Relaxed structures from a DFT study of an O vacancy holding one H in amorphous InGaZnO4 of low density (5.24 g/cm³)

They can include metastable forms and reference structures, such as a clean host or a free molecule. Learned potentials proposed many of the starting structures, and made any amorphous part.

A periodic cell (Ga24HIn24O95Zn24, charge +1), relaxed in r2SCAN:
168
Lattice="13.1922 0 0 0 13.1922 0 0 0 13.1922" pbc="T T T"
O 9.95 6.731 0.338
O 6.191 8.253 0.342
Ga 8.298 0.798 0.362
Ga 2.158 1.541 0.407
O 12.334 11.786 0.401
O 11.515 2.726 0.524
O 2.733 12.842 0.508
In 11.599 0.562 0.558
O 7.169 5.402 0.839
Zn 12.923 3.973 0.864
O 0.454 0.883 1.119
Ga 9.911 3.369 1.165
O 12.872 5.916 1.27
Zn 7.171 11.212 1.31
O 8.537 2.241 1.475
In 1.032 11.95 1.457
O 5.306 12.012 1.528
O 1.389 9.876 1.554
O 3.249 4.689 1.691
Zn 4.32 6.341 1.689
O 8.343 12.719 1.698
O 2.593 7.324 1.999
In 4.28 0.515 2.065
In 10.826 6.513 2.192
Zn 5.892 8.625 2.221
O 2.711 1.916 2.284
O 10.277 4.516 2.544
In 1.467 5.654 2.52
O 10.966 0.409 2.592
Zn 0.832 2.108 2.588
Ga 7.407 5.929 2.555
Ga 2.497 8.983 2.789
O 4.237 9.465 2.816
O 5.422 2.038 2.94
Zn 7.318 2.442 2.935
Zn 3.973 3.366 2.937
O 5.732 6.729 2.93
O 7.104 9.998 2.857
O 0.37 3.88 2.982
O 8.842 7.03 3.049
Ga 9.222 13.187 3.293
O 0.29 11.986 3.418
O 3.229 12.445 3.448
O 7.221 4.324 3.474
In 4.947 11.184 3.637
O 11.887 7.459 3.718
Ga 12.295 0.109 3.841
Zn 8.274 8.797 3.885
O 8.623 1.505 4.237
O 6.089 12.821 4.288
O 0.429 1.394 4.367
Zn 10.061 4.547 4.429
O 1.693 9.157 4.446
O 1.296 6.152 4.536
O 9.099 11.777 4.476
O 3.981 4.398 4.551
Zn 4.976 6.041 4.664
Zn 11.399 8.957 4.672
In 2.23 0.304 4.876
Zn 5.414 1.292 4.916
Zn 0.671 10.719 4.876
Ga 12.74 6.443 5.019
In 0.041 3.39 5.129
O 11.818 4.903 5.163
O 11.327 0.002 5.321
Ga 7.179 4.165 5.285
O 7.21 8.085 5.336
O 9.662 9.275 5.31
O 4.228 7.653 5.381
In 7.289 11.583 5.51
O 3.611 1.667 5.568
O 5.522 10.459 5.562
In 2.239 7.614 5.733
O 8.85 4.777 5.785
O 12.219 10.208 5.816
Zn 10.569 11.437 5.762
O 6.643 2.533 5.881
Ga 5.617 8.684 5.957
Ga 8.176 1.502 6.06
Ga 3.445 3.483 6.051
O 6.279 5.563 6.076
Zn 8.066 6.563 6.122
O 1.552 11.987 6.087
O 1.658 3.753 6.373
O 0.026 7.363 6.592
O 7.593 13.163 6.837
O 12.42 2.621 6.959
In 11.244 1 7.09
Ga 9.296 9.081 7.111
O 9.435 2.216 7.26
O 7.982 10.412 7.393
Zn 12.448 9.034 7.539
O 4.33 3.926 7.571
O 9.005 7.342 7.598
O 10.361 12.343 7.631
O 2.543 6.997 7.752
O 5.629 8.534 7.83
Zn 6.033 4.879 7.853
Ga 1.217 11.967 7.853
Zn 0.698 3.304 7.985
Ga 0.836 6.529 8.17
O 10.682 9.594 8.248
O 13.033 0.007 8.278
Zn 8.469 12.298 8.274
Ga 9.194 3.478 8.631
O 0.32 10.484 8.563
O 7.765 4.655 8.697
Ga 6.81 9.665 8.67
O 2.727 12.437 8.759
O 0.306 4.976 8.949
In 4.165 7.679 9.05
In 11.628 11.527 9.08
Zn 2.973 1.015 9.242
O 13.081 7.729 9.231
O 10.333 4.85 9.442
O 5.093 5.82 9.393
O 1.355 2.094 9.463
In 8.799 6.463 9.468
O 3.012 9.34 9.47
O 6.013 11.03 9.537
In 4.003 3.971 9.601
O 4.439 1.976 9.745
Ga 12.898 1.176 9.763
O 7.97 8.802 9.818
In 4.004 11.221 9.882
Zn 11.876 6.24 9.953
O 9.52 2.354 10.122
Zn 9.875 9.355 10.147
O 8.57 12.523 10.142
In 1.078 9.154 10.21
O 11.483 0.099 10.321
O 10.419 7.406 10.601
Ga 9.721 0.618 10.74
O 12.408 2.597 10.8
O 11.432 10.382 10.773
O 2.629 4.718 10.927
In 0.755 3.973 10.953
O 5.334 8.048 10.95
Zn 6.862 12.257 11.095
In 10.758 3.729 11.25
O 4.884 12.815 11.252
In 5.849 5.865 11.402
O 7.834 6.386 11.377
H 3.095 11.137 11.44
O 5.235 3.889 11.548
In 5.32 1.687 11.61
O 12.408 5.295 11.648
In 7.231 9.043 11.856
O 0.872 10.406 11.896
O 1.441 7.766 11.985
O 7.098 0.857 12.225
O 9.21 9.415 12.232
Ga 10.387 8.069 12.378
Ga 12.249 10.414 12.398
O 9.881 0.642 12.586
Ga 4.573 8.099 12.646
O 6.58 10.926 12.575
O 9.411 4.116 12.718
In 3.445 4.201 12.831
Zn 13.102 6.869 12.751
Ga 8.534 5.699 12.941
O 4.318 6.266 12.88
In 4.398 11.53 12.891
O 1.357 3.25 13.017
O 12.016 8.627 12.999
O 3.876 2.082 13.082
Ga 1.764 9.216 13.063
O 3.582 9.517 13.101

A periodic cell (Ga24HIn24O95Zn24, charge +1), relaxed in HSE06:
168
Lattice="13.1922 0 0 0 13.1922 0 0 0 13.1922" pbc="T T T"
O 9.956 6.718 0.331
O 6.167 8.261 0.321
Ga 8.303 0.813 0.359
Ga 2.166 1.537 0.401
O 12.337 11.79 0.385
O 2.734 12.835 0.533
In 11.597 0.553 0.581
O 11.533 2.695 0.597
O 7.189 5.4 0.825
Zn 12.94 3.954 0.882
O 0.462 0.873 1.116
Ga 9.929 3.364 1.174
O 12.883 5.903 1.28
Zn 7.169 11.234 1.327
In 1.017 11.948 1.445
O 8.535 2.259 1.462
O 1.404 9.884 1.53
O 5.292 12.019 1.543
O 3.249 4.687 1.673
Zn 4.313 6.341 1.664
O 8.347 12.738 1.699
O 2.591 7.317 2.009
In 4.269 0.496 2.114
In 10.804 6.505 2.19
Zn 5.881 8.631 2.205
O 2.737 1.917 2.256
In 1.474 5.646 2.518
Ga 7.404 5.929 2.539
O 10.975 0.376 2.607
Zn 0.866 2.079 2.599
O 10.274 4.521 2.55
Ga 2.494 8.982 2.774
O 4.227 9.482 2.801
O 7.097 9.992 2.85
O 5.424 2.023 2.944
Zn 7.32 2.448 2.927
Zn 3.991 3.372 2.927
O 5.729 6.727 2.907
O 0.414 3.859 2.996
O 8.831 7.039 3.02
Ga 9.226 13.178 3.299
O 0.282 11.955 3.399
O 7.21 4.33 3.466
O 3.245 12.453 3.506
In 4.95 11.173 3.649
O 11.847 7.418 3.737
Ga 12.311 0.082 3.847
Zn 8.26 8.789 3.888
O 8.631 1.499 4.234
O 6.078 12.809 4.304
O 0.455 1.361 4.369
Zn 10.106 4.532 4.446
O 1.709 9.154 4.438
O 1.3 6.17 4.522
O 9.086 11.784 4.494
O 3.99 4.393 4.553
Zn 4.991 6.044 4.658
Zn 11.37 8.934 4.674
In 2.249 0.293 4.934
Zn 5.424 1.295 4.927
Zn 0.674 10.71 4.875
Ga 12.748 6.422 5.017
In 0.071 3.357 5.126
O 11.86 4.865 5.17
Ga 7.194 4.172 5.272
O 7.201 8.071 5.338
O 9.646 9.274 5.332
O 11.347 13.176 5.327
O 4.235 7.65 5.39
In 7.281 11.602 5.526
O 3.619 1.664 5.588
O 5.54 10.453 5.556
In 2.248 7.614 5.714
O 8.857 4.791 5.762
O 12.217 10.185 5.797
Zn 10.571 11.427 5.768
O 6.668 2.541 5.87
Ga 5.621 8.684 5.964
Ga 8.191 1.506 6.054
Ga 3.455 3.484 6.053
O 6.285 5.55 6.074
Zn 8.063 6.561 6.143
O 1.534 11.982 6.104
O 1.668 3.739 6.365
O 0.014 7.351 6.584
O 7.599 13.177 6.837
O 12.444 2.584 6.943
In 11.256 0.985 7.083
Ga 9.279 9.09 7.13
O 9.456 2.212 7.25
O 7.97 10.422 7.41
Zn 12.441 9.043 7.536
O 4.323 3.915 7.585
O 8.962 7.361 7.634
O 10.373 12.345 7.641
O 2.532 7.034 7.737
Zn 6.028 4.867 7.849
O 5.622 8.555 7.835
Ga 1.213 11.964 7.873
Zn 0.695 3.314 7.982
Ga 0.835 6.537 8.152
O 10.674 9.598 8.25
Zn 8.477 12.312 8.276
O 13.032 13.19 8.297
Ga 9.193 3.466 8.623
O 0.311 10.487 8.58
O 7.775 4.644 8.677
Ga 6.792 9.688 8.687
O 2.736 12.438 8.748
O 0.326 4.987 8.941
In 4.17 7.683 9.035
In 11.628 11.535 9.093
Zn 2.975 1.022 9.241
O 13.091 7.735 9.223
O 10.337 4.851 9.423
O 5.079 5.822 9.386
O 1.346 2.085 9.461
In 8.807 6.435 9.469
O 3.021 9.331 9.489
O 5.978 11.047 9.539
In 4.017 3.966 9.612
O 4.449 1.977 9.748
Ga 12.898 1.183 9.768
O 7.944 8.851 9.851
In 3.985 11.23 9.899
Zn 11.883 6.266 9.956
O 9.524 2.363 10.121
O 8.552 12.564 10.142
In 1.094 9.139 10.201
Zn 9.851 9.358 10.154
O 11.479 0.118 10.314
O 10.401 7.409 10.601
Ga 9.723 0.629 10.75
O 12.407 2.618 10.788
O 11.363 10.432 10.79
O 2.627 4.687 10.92
O 5.336 8.036 10.935
In 0.751 3.981 10.956
Zn 6.848 12.277 11.099
In 10.762 3.748 11.214
O 4.875 12.826 11.277
In 5.843 5.873 11.388
O 7.837 6.319 11.351
H 3.059 11.177 11.435
O 5.236 3.902 11.542
In 5.319 1.695 11.61
O 12.414 5.306 11.629
In 7.215 9.077 11.872
O 0.843 10.398 11.861
O 1.435 7.779 11.987
O 7.092 0.883 12.235
O 9.186 9.395 12.268
Ga 10.371 8.065 12.382
Ga 12.23 10.415 12.384
O 9.89 0.647 12.595
Ga 4.561 8.104 12.616
O 6.571 10.946 12.584
O 9.471 4.117 12.721
In 3.439 4.199 12.818
Zn 13.102 6.873 12.767
Ga 8.548 5.676 12.924
O 4.313 6.272 12.857
In 4.399 11.55 12.904
O 3.847 2.097 13.027
O 1.349 3.248 13.013
O 12.002 8.632 12.98
Ga 1.764 9.243 13.035
O 3.581 9.536 13.048
